Relaxed structures from a DFT study of the Al vacancy at the threading mixed (a+c) dislocation in AlN (P63mc)

They can include metastable forms and reference structures, such as a clean host or a free molecule. Learned potentials proposed many of the starting structures, and made any amorphous part.

The defect in the dipole's cell (Al335N336, charge -3), relaxed in r2SCAN:
671
Lattice="18.421 -18.8895 1.8583 18.7425 18.8895 -2.6399 0 0 9.9566" pbc="T T T"
N 16.74 11.741 -1.457
N 22.908 11.655 -1.531
Al 27.502 7.224 -1.389
N 19.85 11.698 -1.409
Al 25.949 9.847 -1.253
N 21.581 14.376 -1.259
N 15.416 14.504 -1.278
Al 13.518 9.96 -1.165
N 18.516 14.424 -1.208
Al 24.442 7.206 -1.072
Al 26.075 4.576 -1.044
Al 15.118 7.214 -0.999
Al 22.882 9.871 -0.988
Al 24.471 12.517 -1.002
N 20.399 17.101 -0.951
Al 18.262 7.221 -0.882
Al 21.371 7.204 -0.907
Al 16.661 9.931 -0.934
Al 19.791 9.899 -0.881
Al 15.164 12.673 -0.912
N 17.317 17.167 -0.931
Al 27.869 2.02 -0.799
Al 16.836 4.522 -0.799
Al 19.959 4.522 -0.773
Al 23.038 4.521 -0.848
Al 18.309 12.607 -0.772
Al 21.413 12.571 -0.805
Al 31.357 1.308 -0.731
Al 24.834 1.847 -0.699
Al 34.483 1.009 -0.632
Al 18.677 1.823 -0.586
Al 21.763 1.819 -0.619
Al 16.981 15.335 -0.549
Al 20.085 15.285 -0.548
N 31.888 4.686 -0.258
Al 18.897 18.008 -0.251
Al 9.439 0.456 -0.07
Al 33.423 3.716 -0.079
Al 28.79 -3.509 0.039
N 7.091 4.405 -0.014
Al 6.549 0.774 0.062
Al 3.49 0.863 0.074
Al 13.182 -3.681 0.247
N 8.832 7.078 0.295
Al 5.428 3.533 0.393
N 29.03 4.601 0.37
N 10.397 9.871 0.426
Al 30.454 -6.122 0.541
N 10.38 4.262 0.486
N 27.461 7.233 0.491
N 30.605 -4.22 0.58
Al 8.62 3.437 0.604
N 11.97 7.106 0.649
N 25.912 9.873 0.632
Al 11.775 -6.378 0.728
N 8.73 -4.673 0.652
Al 7.195 6.204 0.698
N 7.184 -7.282 0.809
Al 30.603 3.76 0.79
N 26.063 4.558 0.838
N 24.424 7.21 0.815
N 13.54 9.919 0.752
N 32.662 -1.515 0.922
Al 29.043 6.362 0.916
N 15.136 7.187 0.913
N 22.862 9.887 0.904
N 24.426 12.555 0.885
Al 10.265 -9.029 0.998
Al 10.283 -3.88 1.022
N 13.678 4.409 0.964
N 23.043 4.513 1.044
Al 10.368 6.132 1.041
N 18.275 7.212 1.022
N 21.371 7.203 0.989
N 16.675 9.93 0.974
N 19.79 9.907 1.019
N 15.167 12.683 0.995
Al 32.259 -3.411 1.092
N 27.904 1.95 1.087
N 16.855 4.496 1.108
N 19.972 4.51 1.127
Al 27.486 8.989 1.06
N 18.301 12.624 1.13
N 21.387 12.596 1.092
Al 8.754 -6.422 1.222
N 5.836 -4.581 1.184
N 31.337 1.527 1.161
N 24.841 1.834 1.197
Al 11.942 8.987 1.185
N 29.56 -0.55 1.276
N 34.48 1.061 1.275
N 12.496 1.613 1.331
N 15.6 1.765 1.313
N 18.692 1.805 1.316
N 21.774 1.807 1.28
Al 25.995 6.339 1.319
N 26.631 -0.821 1.427
Al 27.643 3.739 1.397
Al 13.558 6.269 1.416
Al 24.417 8.98 1.384
Al 13.512 11.783 1.362
N 20.041 15.322 1.351
N 16.946 15.366 1.355
N 7.798 -1.974 1.51
N 20.508 -0.904 1.514
N 23.583 -0.896 1.476
Al 12.156 3.449 1.54
Al 22.933 6.307 1.547
Al 15.077 9.033 1.463
N 4.732 -1.84 1.621
N 11.314 -1.336 1.638
N 14.345 -0.993 1.639
N 17.429 -0.915 1.564
Al 34.257 -0.788 1.638
Al 24.618 3.634 1.63
Al 16.715 6.323 1.598
Al 19.84 6.317 1.636
Al 18.22 9.024 1.591
Al 21.335 8.992 1.564
Al 16.681 11.747 1.616
Al 22.916 11.65 1.558
N 18.859 18.053 1.648
N 22.322 -14.394 1.716
N 19.212 -14.336 1.736
Al 7.393 -3.756 1.746
N 19.229 -3.611 1.744
N 22.312 -3.617 1.701
N 25.408 -3.598 1.71
Al 31.31 -0.533 1.729
Al 15.319 3.591 1.716
Al 21.548 3.613 1.743
Al 19.829 11.692 1.669
Al 15.238 14.495 1.737
N 9.412 0.483 1.794
Al 26.44 0.987 1.833
Al 18.449 3.619 1.771
N 33.398 3.805 1.794
Al 21.551 14.356 1.824
N 16.166 -14.258 1.899
N 20.932 -11.689 1.875
N 24.075 -11.746 1.926
N 22.542 -9.027 1.924
N 20.929 -6.318 1.863
N 24.048 -6.332 1.881
N 16.168 -3.63 1.867
N 28.49 -3.453 1.901
Al 23.36 0.914 1.909
Al 29.504 1.293 1.853
Al 18.451 14.399 1.858
Al 18.83 -17.979 1.96
N 17.841 -11.64 1.984
N 19.429 -8.991 1.96
N 25.684 -9.046 2.034
N 17.84 -6.305 1.964
N 27.198 -6.296 2.022
Al 4.404 -3.649 2
N 6.557 0.811 1.952
Al 14.123 0.84 2.012
N 3.508 0.892 1.974
Al 17.192 0.903 1.986
Al 20.275 0.908 1.96
Al 33.008 2.027 2.024
N 16.348 -8.975 2.144
N 13.154 -3.757 2.114
Al 25.183 -1.777 2.131
Al 28.239 -1.642 2.101
Al 17.267 17.121 2.137
Al 20.357 17.072 2.122
Al 20.73 -15.301 2.222
N 14.781 -6.339 2.198
Al 19.012 -1.799 2.198
Al 22.094 -1.802 2.153
Al 11.172 0.527 2.18
Al 17.667 -15.256 2.308
N 14.778 -11.601 2.27
Al 15.943 -1.82 2.284
Al 9.48 -1.473 2.338
Al 6.341 -1.022 2.291
N 5.447 3.563 2.3
Al 22.474 -12.62 2.426
N 30.404 -6.3 2.425
Al 20.804 -4.507 2.36
Al 23.909 -4.503 2.354
Al 27.03 -4.438 2.445
Al 12.896 -1.968 2.404
Al 3.239 -0.929 2.352
Al 19.377 -12.582 2.459
Al 20.985 -9.904 2.51
Al 24.106 -9.932 2.545
N 13.274 -8.973 2.469
Al 19.407 -7.198 2.523
Al 22.506 -7.214 2.477
Al 17.737 -4.503 2.453
N 8.626 3.429 2.491
Al 17.905 -9.878 2.628
Al 25.649 -7.202 2.564
N 11.724 -6.346 2.606
N 30.445 3.752 2.569
N 7.216 6.212 2.607
Al 16.324 -12.533 2.659
N 11.736 -11.601 2.696
Al 27.247 -9.954 2.733
Al 16.349 -7.201 2.703
Al 14.721 -4.55 2.663
Al 30.338 -4.348 2.74
Al 8.185 1.594 2.652
Al 5.103 1.737 2.664
Al 2.016 1.796 2.671
Al 28.797 -7.152 2.832
N 10.155 -3.669 2.792
N 28.968 6.361 2.798
N 8.837 8.906 2.791
Al 14.848 -9.856 2.899
N 10.215 -9.001 2.878
Al 31.974 4.634 2.854
N 27.434 8.976 2.944
Al 13.304 -7.213 3.029
N 32.241 -3.368 2.997
Al 7.094 4.372 3.049
N 10.422 6.12 2.964
Al 13.304 -12.494 3.071
N 8.699 -6.368 3.101
Al 11.712 -4.561 3.122
N 11.977 8.962 3.103
N 25.936 6.317 3.205
N 13.581 11.801 3.249
Al 11.797 -9.865 3.29
N 27.534 3.686 3.261
N 13.59 6.244 3.326
N 24.38 8.968 3.273
N 12.146 3.448 3.434
N 22.892 6.287 3.441
Al 8.805 7.088 3.359
N 15.105 9.023 3.37
N 22.905 11.657 3.448
Al 10.272 -7.257 3.471
N 34.221 -0.759 3.526
N 24.548 3.603 3.522
Al 29.116 4.607 3.492
N 16.716 6.303 3.503
N 19.819 6.3 3.536
N 18.227 9.019 3.494
N 21.321 8.986 3.46
Al 10.371 9.919 3.513
N 16.718 11.763 3.525
N 7.295 -3.671 3.611
N 31.304 -0.5 3.59
N 15.301 3.564 3.623
N 21.499 3.586 3.643
Al 10.431 4.31 3.575
Al 27.501 7.224 3.589
N 19.843 11.703 3.569
N 26.387 0.965 3.732
N 29.482 1.295 3.732
N 18.416 3.592 3.675
Al 11.955 7.149 3.712
Al 25.948 9.847 3.725
N 21.573 14.377 3.718
N 15.309 14.555 3.683
Al 8.846 -4.632 3.77
N 23.301 0.883 3.81
Al 13.498 9.99 3.833
N 18.491 14.428 3.761
N 18.846 -17.944 3.864
Al 7.23 -7.269 3.907
N 4.341 -3.604 3.891
N 14.096 0.802 3.907
N 17.153 0.868 3.886
N 20.225 0.876 3.861
N 33.009 2.058 3.899
Al 26.073 4.577 3.934
Al 24.441 7.207 3.906
N 25.127 -1.804 4.035
Al 32.595 -1.71 3.973
N 28.203 -1.644 3.977
Al 13.657 4.466 4.026
Al 15.113 7.223 3.979
Al 16.65 9.943 4.042
Al 22.88 9.872 3.99
Al 24.469 12.517 3.976
N 20.391 17.102 4.024
N 17.302 17.174 4.043
N 20.746 -15.275 4.125
N 18.961 -1.833 4.097
N 22.039 -1.833 4.054
N 11.154 0.553 4.055
Al 23.036 4.523 4.13
Al 18.259 7.226 4.095
Al 21.369 7.206 4.071
Al 19.787 9.902 4.097
Al 15.122 12.694 4.068
N 17.673 -15.221 4.202
N 15.897 -1.86 4.18
N 9.425 -1.377 4.24
N 6.287 -0.97 4.193
Al 31.348 1.278 4.24
Al 27.864 2.018 4.172
Al 16.834 4.525 4.178
Al 19.957 4.524 4.205
Al 18.3 12.611 4.208
Al 21.41 12.571 4.174
N 22.481 -12.603 4.328
Al 5.843 -4.604 4.282
N 17.685 -4.532 4.345
N 20.755 -4.532 4.258
N 23.857 -4.53 4.257
N 26.963 -4.497 4.321
N 12.876 -2.023 4.282
N 3.191 -0.883 4.252
Al 34.454 0.974 4.33
Al 24.825 1.852 4.278
N 19.374 -12.563 4.355
N 20.971 -9.9 4.41
N 19.371 -7.21 4.418
N 22.476 -7.229 4.379
Al 29.557 -0.522 4.383
Al 12.499 1.686 4.4
Al 15.585 1.801 4.387
Al 18.674 1.825 4.392
Al 21.758 1.821 4.36
Al 16.972 15.345 4.43
Al 20.077 15.285 4.427
N 16.31 -12.505 4.544
N 17.88 -9.87 4.52
N 24.102 -9.939 4.451
N 25.619 -7.234 4.473
N 14.654 -4.586 4.547
Al 26.631 -0.803 4.53
N 8.136 1.652 4.543
Al 17.351 -17.034 4.588
N 16.302 -7.212 4.591
N 30.119 -4.405 4.624
Al 7.742 -2.047 4.608
Al 17.417 -0.889 4.642
Al 20.496 -0.888 4.593
Al 23.574 -0.885 4.559
N 1.977 1.839 4.572
N 5.064 1.782 4.564
N 28.77 -7.194 4.73
Al 4.694 -1.872 4.698
Al 11.285 -1.212 4.732
Al 14.334 -0.947 4.715
N 31.891 4.679 4.72
Al 18.894 18.011 4.729
Al 19.244 -14.374 4.819
Al 22.34 -14.422 4.79
N 14.81 -9.853 4.784
Al 19.222 -3.594 4.825
Al 22.303 -3.603 4.781
Al 25.411 -3.584 4.82
N 13.268 -12.477 4.947
N 13.245 -7.237 4.912
Al 20.929 -6.304 4.941
Al 28.53 -3.494 4.885
Al 9.438 0.456 4.909
Al 33.421 3.7 4.895
Al 16.218 -14.306 4.993
Al 24.074 -11.751 4.996
Al 20.948 -11.701 4.954
Al 19.445 -8.989 5.042
Al 22.545 -9.019 4.999
Al 17.85 -6.292 5.048
Al 24.04 -6.309 4.953
N 11.626 -4.638 4.99
Al 16.17 -3.604 4.953
Al 6.546 0.774 5.04
N 7.09 4.405 4.965
Al 17.877 -11.658 5.071
Al 25.675 -9.031 5.102
Al 27.176 -6.247 5.1
Al 3.485 0.862 5.052
N 11.749 -9.877 5.171
Al 16.378 -8.975 5.233
Al 13.181 -3.681 5.226
Al 14.804 -6.321 5.292
N 8.83 7.077 5.276
Al 14.836 -11.622 5.365
N 10.213 -7.284 5.351
Al 5.427 3.533 5.371
N 29.039 4.599 5.351
N 10.387 9.868 5.424
Al 30.314 -6.069 5.494
N 10.381 4.262 5.466
N 27.464 7.232 5.47
Al 13.319 -8.989 5.564
N 8.729 -4.672 5.631
Al 8.62 3.438 5.583
N 11.972 7.106 5.628
N 25.914 9.871 5.61
Al 11.774 -6.378 5.706
Al 7.194 6.204 5.677
N 13.557 9.915 5.741
Al 11.796 -11.631 5.795
N 7.183 -7.282 5.788
Al 30.611 3.74 5.768
N 26.061 4.562 5.814
N 24.424 7.21 5.793
N 32.624 -1.531 5.892
N 13.679 4.409 5.942
Al 29.047 6.36 5.894
N 15.14 7.184 5.891
N 16.681 9.931 5.949
N 22.864 9.886 5.882
N 24.429 12.553 5.863
Al 10.265 -9.029 5.976
Al 10.282 -3.881 6.001
N 23.041 4.515 6.023
Al 10.37 6.134 6.019
N 18.276 7.212 6
N 21.371 7.203 5.967
Al 27.487 8.988 6.038
N 19.793 9.905 5.996
N 15.191 12.71 5.976
N 31.331 1.55 6.129
N 27.898 1.961 6.058
N 16.855 4.495 6.086
N 19.972 4.51 6.105
N 18.314 12.624 6.11
N 21.393 12.595 6.07
Al 8.753 -6.422 6.201
N 5.833 -4.581 6.163
N 34.465 1.065 6.238
N 24.835 1.842 6.175
Al 11.948 8.996 6.156
N 29.547 -0.515 6.261
N 12.495 1.613 6.309
N 15.599 1.765 6.291
N 18.691 1.804 6.294
N 21.771 1.808 6.259
Al 25.995 6.341 6.297
Al 13.494 11.827 6.298
N 20.069 15.324 6.326
N 17.032 15.379 6.326
Al 32.374 -3.32 6.413
N 26.608 -0.784 6.417
Al 27.642 3.745 6.37
Al 13.56 6.27 6.393
Al 15.084 9.032 6.437
Al 24.418 8.98 6.363
N 17.316 -16.994 6.484
N 7.796 -1.974 6.488
N 17.427 -0.915 6.543
N 20.505 -0.904 6.493
N 23.575 -0.895 6.457
Al 12.156 3.449 6.518
Al 22.933 6.308 6.525
Al 21.338 8.991 6.542
Al 22.92 11.648 6.536
N 4.728 -1.84 6.598
N 11.313 -1.335 6.616
N 14.344 -0.993 6.618
Al 34.253 -0.777 6.615
Al 24.616 3.639 6.609
Al 16.716 6.321 6.576
Al 19.84 6.317 6.614
Al 18.223 9.023 6.568
Al 16.69 11.746 6.589
Al 19.836 11.688 6.648
N 18.885 18.06 6.626
N 22.32 -14.395 6.695
N 19.208 -14.34 6.715
Al 7.391 -3.755 6.724
N 19.223 -3.612 6.724
N 22.298 -3.62 6.683
N 25.373 -3.599 6.716
N 28.321 -3.357 6.659
Al 31.293 -0.515 6.706
Al 15.319 3.591 6.694
Al 18.449 3.619 6.75
Al 21.548 3.614 6.722
N 20.926 -6.32 6.842
N 16.166 -3.631 6.846
N 9.411 0.484 6.773
Al 26.435 1.006 6.818
Al 29.498 1.315 6.835
N 33.399 3.806 6.771
Al 18.497 14.397 6.844
Al 21.568 14.353 6.802
Al 15.369 14.501 6.785
Al 18.819 -17.984 6.939
N 16.162 -14.265 6.876
N 20.93 -11.691 6.853
N 24.074 -11.746 6.905
N 19.428 -8.993 6.939
N 22.54 -9.029 6.902
N 17.839 -6.306 6.942
N 24.041 -6.334 6.859
N 6.555 0.812 6.93
Al 20.274 0.908 6.939
Al 23.359 0.915 6.888
N 17.839 -11.643 6.962
N 25.683 -9.043 7.014
N 27.194 -6.275 7.013
Al 4.4 -3.649 6.977
Al 14.122 0.84 6.99
N 3.506 0.893 6.951
Al 17.191 0.903 6.965
Al 33.006 2.031 7.008
N 16.347 -8.976 7.122
N 13.154 -3.757 7.092
Al 22.093 -1.804 7.134
Al 25.187 -1.777 7.11
Al 28.242 -1.645 7.053
Al 17.301 17.131 7.117
Al 20.374 17.072 7.102
Al 20.727 -15.303 7.201
N 14.778 -11.603 7.249
N 14.781 -6.339 7.176
Al 19.01 -1.8 7.177
Al 11.171 0.527 7.158
Al 17.661 -15.265 7.283
N 30.425 -6.351 7.331
Al 20.798 -4.509 7.34
Al 23.9 -4.507 7.339
Al 15.942 -1.82 7.263
Al 9.479 -1.473 7.316
Al 6.34 -1.022 7.269
Al 3.237 -0.929 7.329
N 5.447 3.565 7.278
Al 19.375 -12.585 7.437
Al 22.473 -12.621 7.404
N 13.275 -8.974 7.447
Al 17.735 -4.504 7.432
Al 27.105 -4.403 7.422
Al 12.895 -1.968 7.382
Al 20.984 -9.905 7.489
Al 24.107 -9.93 7.522
Al 19.405 -7.2 7.501
Al 22.505 -7.216 7.455
Al 25.656 -7.192 7.536
N 8.626 3.431 7.469
Al 16.323 -12.539 7.637
Al 17.904 -9.88 7.607
N 11.724 -6.347 7.585
Al 14.72 -4.551 7.642
Al 8.184 1.595 7.631
Al 5.102 1.738 7.642
Al 2.014 1.797 7.649
N 30.446 3.748 7.551
N 7.219 6.217 7.586
N 11.738 -11.603 7.673
Al 27.246 -9.951 7.716
Al 16.349 -7.202 7.681
Al 28.846 -7.106 7.785
N 10.156 -3.669 7.77
Al 31.974 4.636 7.832
N 28.969 6.361 7.776
Al 14.848 -9.858 7.878
N 10.217 -9.002 7.856
N 10.422 6.122 7.942
N 27.435 8.976 7.922
Al 13.304 -12.5 8.048
Al 13.304 -7.214 8.007
Al 7.095 4.375 8.027
N 8.701 -6.369 8.079
Al 11.713 -4.561 8.1
N 11.987 8.959 8.077
N 32.507 -3.215 8.191
N 27.534 3.685 8.237
N 25.937 6.316 8.184
N 13.613 11.775 8.231
Al 11.798 -9.867 8.268
N 13.591 6.242 8.305
Al 8.809 7.095 8.336
N 15.119 9.01 8.349
N 24.381 8.968 8.252
Al 10.273 -7.258 8.449
N 12.145 3.449 8.413
N 22.894 6.286 8.42
N 21.324 8.984 8.438
N 34.296 -0.69 8.501
N 24.551 3.6 8.502
Al 29.115 4.608 8.467
N 16.72 6.298 8.482
N 19.822 6.297 8.515
N 18.235 9.011 8.472
Al 10.394 9.933 8.472
N 7.299 -3.672 8.589
N 31.345 -0.452 8.559
N 15.301 3.563 8.602
N 21.501 3.584 8.621
Al 10.43 4.31 8.552
Al 8.849 -4.633 8.748
N 26.402 0.959 8.721
N 29.488 1.303 8.717
N 18.418 3.59 8.654
Al 11.956 7.146 8.687
N 18.84 -17.943 8.841
N 20.229 0.875 8.84
N 23.309 0.881 8.789
Al 7.232 -7.27 8.885
N 4.351 -3.604 8.868
N 14.097 0.802 8.886
N 17.155 0.867 8.864
N 33.023 2.078 8.889
N 22.054 -1.834 9.035
N 25.159 -1.804 9.015
N 28.278 -1.695 8.976
Al 32.697 -1.577 8.994
N 11.155 0.553 9.033
Al 13.657 4.464 9.003
N 20.746 -15.274 9.103
N 18.968 -1.833 9.076
N 17.671 -15.221 9.178
N 20.772 -4.531 9.239
N 23.905 -4.529 9.244
N 15.9 -1.86 9.159
N 9.427 -1.377 9.218
N 6.292 -0.97 9.171
N 3.202 -0.881 9.229
N 19.374 -12.562 9.333
N 22.483 -12.601 9.307
Al 5.85 -4.605 9.259
N 17.691 -4.532 9.324
N 12.877 -2.023 9.261
Al 29.597 -0.518 9.347
N 20.974 -9.898 9.388
N 24.109 -9.932 9.43
N 19.375 -7.208 9.397
N 22.488 -7.225 9.359
N 27.156 -4.454 9.359
Al 12.499 1.686 9.378
Al 15.587 1.8 9.366
N 16.311 -12.504 9.522
N 17.882 -9.869 9.498
N 25.651 -7.217 9.452
N 14.657 -4.586 9.525
Al 23.595 -0.888 9.533
Al 26.678 -0.825 9.492
N 8.138 1.652 9.522
N 1.985 1.843 9.549
N 5.068 1.783 9.542
Al 17.345 -17.034 9.562
N 27.268 -9.967 9.633
N 16.304 -7.212 9.569
Al 7.745 -2.048 9.586
Al 17.421 -0.89 9.62
Al 20.505 -0.89 9.57
N 28.859 -7.134 9.723
Al 4.701 -1.873 9.676
Al 11.286 -1.212 9.711
Al 14.335 -0.947 9.693
Al 19.243 -14.374 9.797
Al 22.34 -14.42 9.768
N 14.811 -9.853 9.763
Al 19.231 -3.594 9.803
Al 22.329 -3.604 9.757
Al 25.486 -3.581 9.77
N 13.267 -12.477 9.925
Al 20.949 -11.7 9.932
N 13.246 -7.237 9.891
Al 20.936 -6.304 9.92
Al 24.057 -6.309 9.933
Al 16.174 -3.604 9.932
Al 16.218 -14.305 9.971
Al 17.877 -11.657 10.049
Al 24.075 -11.747 9.974
Al 19.446 -8.988 10.021
Al 22.547 -9.017 9.977
Al 17.853 -6.292 10.026
N 11.627 -4.638 9.968
N 11.749 -9.877 10.15
Al 25.681 -9.022 10.081
Al 27.223 -6.248 10.075
Al 16.378 -8.974 10.211
Al 14.836 -11.622 10.342
N 10.214 -7.284 10.329
Al 14.805 -6.32 10.27
Al 13.319 -8.989 10.542
Al 11.796 -11.631 10.774
N 17.334 -16.976 11.462
